Relaxed surfaces of Tl3PS4 (I-43m)

Miller indices refer to the conventional cell with roughly a = 7.4 Å. A slab's termination, or an adsorbate's site, needn't be the most stable one. Unless it was free, the lattice is the bulk crystal's, which may come from another functional.

A (100) slab (3 P, 12 S and 9 Tl atoms), relaxed in r2SCAN+rVV10 with the first 8 atoms held:
24
Lattice="7.5939 0 0 0 7.5939 0 0 0 24.3892" pbc="T T F"
S 4.995 2.599 10.997
S 2.599 4.995 10.997
Tl 0 0 12.195
Tl 3.797 0 12.195
Tl 0 3.797 12.195
P 3.797 3.797 12.195
S 2.599 2.599 13.392
S 4.995 4.995 13.392
S 6.413 1.181 7.364
S 1.181 6.413 7.364
P 0 0 8.508
Tl 3.797 0 8.496
Tl 0 3.797 8.496
Tl 3.797 3.797 8.604
S 1.209 1.209 9.716
S 6.385 6.385 9.716
S 6.385 1.209 14.674
S 1.209 6.385 14.674
Tl 3.797 3.797 15.785
P 0 0 15.882
Tl 3.797 0 15.893
Tl 0 3.797 15.893
S 1.181 1.181 17.026
S 6.413 6.413 17.026

A (100) slab (5 P, 20 S and 15 Tl atoms), relaxed in r2SCAN+rVV10 with the first 12 atoms held:
40
Lattice="7.5939 0 0 0 7.5939 0 0 0 31.9831" pbc="T T F"
S 2.599 2.599 13.392
S 4.995 4.995 13.392
S 6.396 1.198 14.794
S 1.198 6.396 14.794
P 0 0 15.992
Tl 3.797 0 15.992
Tl 0 3.797 15.992
Tl 3.797 3.797 15.992
S 1.198 1.198 17.189
S 6.396 6.396 17.189
S 4.995 2.599 18.591
S 2.599 4.995 18.591
S 6.414 1.18 7.405
S 1.18 6.414 7.405
P 0 0 8.549
Tl 3.797 0 8.535
Tl 0 3.797 8.535
Tl 3.797 3.797 8.607
S 1.206 1.206 9.763
S 6.388 6.388 9.763
S 4.969 2.625 10.991
S 2.625 4.969 10.991
Tl 0 0 12.226
Tl 3.797 0 12.166
Tl 0 3.797 12.166
P 3.797 3.797 12.23
Tl 0 0 19.757
Tl 3.797 0 19.817
Tl 0 3.797 19.817
P 3.797 3.797 19.753
S 2.625 2.625 20.992
S 4.969 4.969 20.992
S 6.388 1.206 22.22
S 1.206 6.388 22.22
P 0 0 23.434
Tl 3.797 0 23.448
Tl 0 3.797 23.448
Tl 3.797 3.797 23.376
S 1.18 1.18 24.578
S 6.414 6.414 24.578
